Relaxed crystal structures

NdFeSi (P4/nmm), relaxed in PBEsol:
{"group": "P4/nmm", "origin": 2, "cell": {"a": 4.009, "c": 6.867}, "sites": [["Nd", "2c", 0.25, 0.25, 0.3166], ["Fe", "2a", 0.75, 0.25, 0], ["Si", "2c", 0.25, 0.25, 0.8369]]}

Dy2FeSi2 (C2/m), relaxed in r2SCAN:
{"group": "C2/m", "cell": {"a": 10.501, "b": 4.165, "c": 10.027, "beta": 118.58}, "sites": [["Dy", "4i", 0.0017, 0, 0.3274], ["Dy", "4i", 0.1888, 0, 0.1078], ["Fe", "4i", 0.2739, 0, 0.632], ["Si", "4i", 0.3509, 0, 0.4362], ["Si", "4i", 0.4943, 0, 0.1207]]}
